Relaxed structures: P-4m2 HgCdTe2(100) [zincblende (110)] on Pa-3 SrN2O6(110)

3 cells of HgCdTe2(100) on 1 of SrN2O6(110), with [011] along [001]; the film is strained by −3.7% and −4.3% in the plane and +4.2% along its normal. The learned potential PET-MAD placed the film on the substrate, for up to three pairs of terminations. DFT then relaxed up to 6 Å on each side of the interface, with the rest of the substrate held and the rest of the film rigid, and the same atoms of each slab alone.

The slab of Pa-3 SrN2O6(110) alone (28 N, 84 O and 14 Sr atoms), relaxed in r2SCAN+rVV10:
126
Lattice="7.684 0 0 0 10.8668 0 0 0 33.6" pbc="T T F"
O 0.9 1.478 6.685
O 1.014 3.648 6.67
N 0.66 2.595 7.182
O 5.483 4.464 7.545
O 2.029 6.679 7.519
O 7.678 2.624 8.281
O 7.231 8.346 8.277
O 4.092 3.133 8.562
N 5.054 3.917 8.57
Sr 0.042 5.324 8.586
N 2.544 7.091 8.569
O 3.641 7.663 8.59
Sr 0 0.117 8.699
N 6.407 8.258 9.221
O 5.633 4.154 9.685
O 1.929 6.908 9.676
O 6.136 7.158 9.734
O 5.847 9.307 9.657
O 2.186 1.137 9.826
O 2.085 9.839 9.751
N 2.64 0.019 10.169
O 5.924 1.325 10.183
O 1.716 4.021 10.22
O 3.62 10.813 10.921
Sr 3.85 2.792 11.202
Sr 3.814 8.134 11.189
O 7.465 0.32 11.324
N 6.424 1.024 11.287
N 1.194 4.406 11.294
O 0.171 5.118 11.269
O 4.017 5.526 11.531
O 5.897 1.418 12.34
N 5.035 5.48 12.257
O 1.699 4.075 12.386
O 5.477 4.377 12.648
O 5.612 6.539 12.59
O 1.758 7.095 12.614
O 1.64 9.26 12.59
O 2.098 1.304 12.925
O 5.518 9.514 12.876
N 1.195 8.15 12.964
O 0.168 8.102 13.692
O 3.674 2.418 13.942
Sr 0 0 13.99
N 2.646 1.691 13.99
Sr 0 5.433 13.99
O 4.011 8.449 14.039
N 5.037 9.176 13.99
O 7.516 2.765 14.289
N 6.488 2.717 15.016
O 2.166 1.352 15.104
O 5.586 9.563 15.056
O 2.098 4.368 15.294
O 2.166 6.548 15.343
O 6.008 1.603 15.355
O 5.94 3.783 15.403
O 6.008 6.798 15.593
O 1.744 9.454 15.641
N 2.646 5.433 15.681
O 3.674 5.385 16.408
Sr 3.842 2.717 16.707
N 6.488 6.46 16.707
Sr 3.842 8.15 16.707
N 1.195 9.841 16.707
O 0.168 10.568 16.659
O 7.516 5.732 16.755
O 4.011 0.048 17.006
N 5.037 0 17.733
O 5.94 6.846 17.773
O 1.676 9.502 17.821
O 1.744 1.651 18.011
O 5.586 1.066 18.12
O 1.676 3.831 18.059
O 5.518 9.753 18.071
O 5.518 4.081 18.31
N 1.195 2.717 18.398
O 2.098 6.737 18.358
O 0.168 2.668 19.125
Sr 0 0 19.424
N 5.037 3.743 19.424
Sr 0 5.433 19.424
N 2.646 7.124 19.424
O 3.674 7.852 19.375
O 4.011 3.015 19.472
O 7.516 8.198 19.722
N 6.488 8.15 20.45
O 5.586 4.129 20.489
O 2.173 6.788 20.533
O 2.203 1.08 20.749
O 6.039 7.04 20.817
O 5.929 9.211 20.804
O 2.081 9.782 20.803
O 5.963 1.342 20.971
O 1.767 4.021 21.091
N 2.648 10.847 21.14
O 3.663 10.806 21.874
O 7.502 0.328 22.106
N 6.484 1.048 22.067
N 1.25 4.437 22.142
O 0.205 5.14 22.096
Sr 3.836 2.675 22.18
Sr 3.858 8.19 22.198
O 4.048 5.513 22.462
O 5.984 1.481 23.133
N 5.017 5.454 23.236
O 1.759 4.164 23.253
O 5.472 4.343 23.605
O 1.525 9.227 23.634
O 2.024 1.329 23.665
O 5.561 6.512 23.65
O 1.792 7.075 23.72
O 5.703 9.475 23.693
N 1.228 8.128 24.13
Sr 7.656 5.384 24.709
Sr 7.609 0.18 24.782
N 2.67 1.452 24.759
O 3.715 2.125 24.766
O 4 8.71 24.797
N 5.072 9.339 24.798
O 0.355 8.043 25.029
O 0.03 2.85 25.105
O 2.23 0.896 25.777
O 5.544 9.843 25.829
N 7.112 2.878 26.238
O 6.873 3.997 26.744
O 6.795 1.82 26.775

The strained slab of P-4m2 HgCdTe2(100) [zincblende (110)] alone (15 Cd, 15 Hg and 30 Te atoms), relaxed in r2SCAN+rVV10:
60
Lattice="7.684 0 0 0 10.8668 0 0 0 35.84" pbc="T T F"
Te 7.621 0.2 6.851
Te 2.498 3.823 6.851
Te 5.06 7.445 6.851
Cd 2.333 1.223 7.74
Cd 4.894 4.845 7.741
Cd 7.456 8.467 7.74
Hg 6.693 0.858 9.388
Hg 1.57 4.481 9.388
Hg 4.132 8.103 9.388
Te 3.97 0.066 9.607
Te 6.531 3.688 9.607
Te 1.409 7.311 9.607
Te 0.054 0.105 11.923
Cd 2.699 0.95 11.917
Te 2.615 3.727 11.923
Cd 5.261 4.573 11.917
Te 5.177 7.349 11.923
Cd 0.138 8.195 11.917
Te 3.887 0.143 14.319
Hg 6.559 0.974 14.327
Te 6.448 3.765 14.319
Hg 1.437 4.596 14.327
Te 1.326 7.388 14.319
Hg 3.998 8.219 14.327
Te 0.054 0.105 16.728
Cd 2.699 0.95 16.721
Te 2.615 3.727 16.728
Cd 5.261 4.573 16.721
Te 5.177 7.349 16.728
Cd 0.138 8.195 16.721
Te 3.887 0.143 19.124
Hg 6.559 0.974 19.131
Te 6.448 3.765 19.124
Hg 1.437 4.596 19.131
Te 1.326 7.388 19.124
Hg 3.998 8.219 19.131
Te 0.054 0.105 21.533
Cd 2.699 0.95 21.526
Te 2.615 3.727 21.533
Cd 5.261 4.573 21.526
Te 5.177 7.349 21.533
Cd 0.138 8.195 21.526
Te 3.887 0.143 23.929
Hg 6.559 0.974 23.936
Te 6.448 3.765 23.929
Hg 1.437 4.596 23.936
Te 1.326 7.388 23.929
Hg 3.998 8.219 23.936
Te 0.129 0.085 26.271
Te 2.69 3.708 26.271
Te 5.251 7.33 26.271
Cd 2.805 0.909 26.427
Cd 5.366 4.531 26.427
Cd 0.243 8.153 26.427
Hg 6.157 1.263 28.114
Hg 1.034 4.885 28.114
Hg 3.595 8.508 28.114
Te 3.744 0.251 28.995
Te 6.305 3.873 28.995
Te 1.183 7.495 28.995

The interface (15 Cd, 15 Hg, 28 N, 84 O, 14 Sr and 30 Te atoms), relaxed in r2SCAN+rVV10:
186
Lattice="7.684 0 0 0 10.8668 0 0 0 57.6" pbc="T T F"
O 0.9 1.478 7.087
O 1.014 3.648 7.072
N 0.66 2.595 7.584
O 5.483 4.464 7.947
O 2.029 6.679 7.921
O 7.678 2.624 8.682
O 7.231 8.346 8.678
O 4.092 3.133 8.964
N 5.054 3.917 8.972
Sr 0.042 5.324 8.988
N 2.544 7.091 8.971
O 3.641 7.663 8.992
Sr 0 0.117 9.101
N 6.407 8.258 9.622
O 5.633 4.154 10.087
O 1.929 6.908 10.078
O 6.136 7.158 10.136
O 5.847 9.307 10.059
O 2.186 1.137 10.228
O 2.085 9.839 10.153
N 2.64 0.019 10.571
O 5.924 1.325 10.585
O 1.716 4.021 10.622
O 3.62 10.813 11.323
Sr 3.85 2.792 11.604
Sr 3.814 8.134 11.591
O 7.465 0.32 11.726
N 6.424 1.024 11.689
N 1.194 4.406 11.696
O 0.171 5.118 11.671
O 4.017 5.526 11.933
O 5.897 1.418 12.742
N 5.035 5.48 12.659
O 1.699 4.075 12.788
O 5.612 6.539 12.992
O 1.758 7.095 13.016
O 1.64 9.26 12.992
O 5.477 4.377 13.05
O 2.098 1.304 13.326
O 5.518 9.514 13.278
N 1.195 8.15 13.366
O 0.168 8.102 14.094
O 3.674 2.418 14.344
Sr 0 0 14.392
N 2.646 1.691 14.392
Sr 0 5.433 14.392
O 4.011 8.449 14.44
N 5.037 9.176 14.392
O 7.516 2.765 14.691
N 6.488 2.717 15.418
O 2.166 1.352 15.506
O 5.586 9.563 15.458
O 2.098 4.368 15.696
O 2.166 6.548 15.744
O 6.008 1.603 15.757
O 5.94 3.783 15.805
O 6.008 6.798 15.995
O 1.744 9.454 16.043
N 2.646 5.433 16.083
O 3.674 5.385 16.81
Sr 3.842 2.717 17.109
N 6.488 6.46 17.109
Sr 3.842 8.15 17.109
N 1.195 9.841 17.109
O 0.168 10.568 17.061
O 7.516 5.732 17.157
O 4.011 0.048 17.407
N 5.037 0 18.135
O 5.94 6.846 18.175
O 1.676 9.502 18.223
O 1.744 1.651 18.413
O 5.586 1.066 18.521
O 1.676 3.831 18.461
O 5.518 9.753 18.473
O 5.518 4.081 18.711
N 1.195 2.717 18.799
O 2.098 6.737 18.76
O 0.168 2.668 19.527
Sr 0 0 19.826
N 5.037 3.743 19.826
Sr 0 5.433 19.826
N 2.646 7.124 19.826
O 3.674 7.852 19.777
O 4.011 3.015 19.874
O 7.516 8.198 20.124
O 5.586 4.129 20.891
O 2.176 6.782 20.937
N 6.488 8.15 20.852
O 2.208 1.094 21.151
O 6.034 7.04 21.219
O 5.924 9.207 21.201
O 2.1 9.803 21.189
O 5.942 1.346 21.344
O 1.746 4.035 21.529
N 2.651 10.865 21.553
O 3.645 10.829 22.315
N 6.478 1.065 22.438
O 7.482 0.323 22.481
O 0.193 5.176 22.538
Sr 3.834 2.714 22.569
N 1.238 4.472 22.581
Sr 3.849 8.189 22.592
O 4.067 5.524 22.896
O 6.002 1.528 23.501
O 1.758 4.202 23.688
N 5.044 5.47 23.668
O 1.94 1.395 24.025
O 5.493 4.358 24.037
O 1.466 9.247 23.966
O 5.583 6.528 24.082
O 1.788 7.111 24.138
O 5.637 9.488 24.103
N 1.205 8.165 24.514
N 2.674 1.343 25.06
O 3.743 1.974 25.081
Sr 7.54 0.162 25.163
Sr 0.008 5.44 25.173
O 3.904 8.745 25.176
N 4.962 9.397 25.189
O 0.348 8.097 25.434
O 0.012 2.848 25.585
O 2.294 0.659 26.033
O 5.385 9.955 26.213
N 6.812 2.905 26.498
O 6.235 1.895 26.879
O 6.569 4.05 26.987
Te 2.662 3.521 28.271
Te 5.324 7.111 28.275
Te 0.331 10.507 28.53
Hg 2.709 0.904 29.077
Hg 5.082 4.492 29.144
Hg 0.054 7.872 29.299
Cd 1.755 4.079 30.847
Cd 4.398 7.814 30.828
Cd 6.899 0.557 30.885
Te 6.738 3.346 31.014
Te 4.244 10.596 31.033
Te 1.772 6.867 31.135
Hg 2.981 0.592 33.371
Te 2.87 3.383 33.363
Hg 5.542 4.214 33.371
Te 5.431 7.005 33.363
Hg 0.419 7.836 33.371
Te 0.308 10.627 33.363
Cd 6.805 0.568 35.766
Te 6.721 3.345 35.772
Cd 1.682 4.19 35.766
Te 1.598 6.967 35.772
Cd 4.243 7.812 35.766
Te 4.159 10.589 35.772
Hg 2.981 0.592 38.176
Te 2.87 3.383 38.168
Hg 5.542 4.214 38.176
Te 5.431 7.005 38.168
Hg 0.419 7.836 38.176
Te 0.308 10.627 38.168
Cd 6.805 0.568 40.571
Te 6.721 3.345 40.577
Cd 1.682 4.19 40.571
Te 1.598 6.967 40.577
Cd 4.243 7.812 40.571
Te 4.159 10.589 40.577
Hg 2.981 0.592 42.981
Te 2.87 3.383 42.973
Hg 5.542 4.214 42.981
Te 5.431 7.005 42.973
Hg 0.419 7.836 42.981
Te 0.308 10.627 42.973
Cd 6.805 0.568 45.376
Te 6.721 3.345 45.382
Cd 1.682 4.19 45.376
Te 1.598 6.967 45.382
Cd 4.243 7.812 45.376
Te 4.159 10.589 45.382
Te 2.94 3.311 47.692
Te 5.502 6.933 47.692
Te 0.379 10.556 47.692
Hg 3.103 0.48 47.904
Hg 5.664 4.102 47.904
Hg 0.541 7.724 47.904
Cd 6.431 0.852 49.563
Cd 1.308 4.474 49.563
Cd 3.869 8.097 49.563
Te 6.582 3.463 50.457
Te 1.459 7.085 50.457
Te 4.021 10.708 50.457

The strained slab of P-4m2 HgCdTe2(100) [zincblende (110)] alone (15 Cd, 15 Hg and 30 Te atoms), relaxed in r2SCAN+rVV10:
60
Lattice="7.684 0 0 0 10.8668 0 0 0 35.84" pbc="T T F"
Te 2.741 3.517 6.858
Te 5.303 7.138 6.859
Te 0.181 10.761 6.858
Hg 2.571 0.922 7.748
Hg 5.132 4.543 7.749
Hg 0.01 8.166 7.749
Cd 6.899 0.576 9.39
Cd 1.776 4.198 9.39
Cd 4.337 7.82 9.39
Te 6.785 3.372 9.591
Te 1.663 6.995 9.591
Te 4.224 10.617 9.591
Hg 2.964 0.643 11.913
Te 2.853 3.434 11.905
Hg 5.525 4.265 11.913
Te 5.414 7.057 11.905
Hg 0.403 7.887 11.913
Te 0.292 10.679 11.905
Cd 6.788 0.619 14.308
Te 6.704 3.396 14.314
Cd 1.665 4.242 14.308
Te 1.581 7.018 14.314
Cd 4.227 7.864 14.308
Te 4.143 10.64 14.314
Hg 2.964 0.643 16.718
Te 2.853 3.434 16.71
Hg 5.525 4.265 16.718
Te 5.414 7.057 16.71
Hg 0.403 7.887 16.718
Te 0.292 10.679 16.71
Cd 6.788 0.619 19.113
Te 6.704 3.396 19.119
Cd 1.665 4.242 19.113
Te 1.581 7.018 19.119
Cd 4.227 7.864 19.113
Te 4.143 10.64 19.119
Hg 2.964 0.643 21.523
Te 2.853 3.434 21.515
Hg 5.525 4.265 21.523
Te 5.414 7.057 21.515
Hg 0.403 7.887 21.523
Te 0.292 10.679 21.515
Cd 6.788 0.619 23.917
Te 6.704 3.396 23.924
Cd 1.665 4.242 23.917
Te 1.581 7.018 23.924
Cd 4.227 7.864 23.917
Te 4.143 10.64 23.924
Te 2.924 3.362 26.234
Te 5.485 6.985 26.234
Te 0.362 10.607 26.234
Hg 3.086 0.531 26.446
Hg 5.647 4.154 26.446
Hg 0.524 7.776 26.446
Cd 6.414 0.903 28.105
Cd 1.291 4.526 28.105
Cd 3.853 8.148 28.105
Te 6.565 3.515 28.999
Te 1.442 7.137 28.999
Te 4.004 10.759 28.999
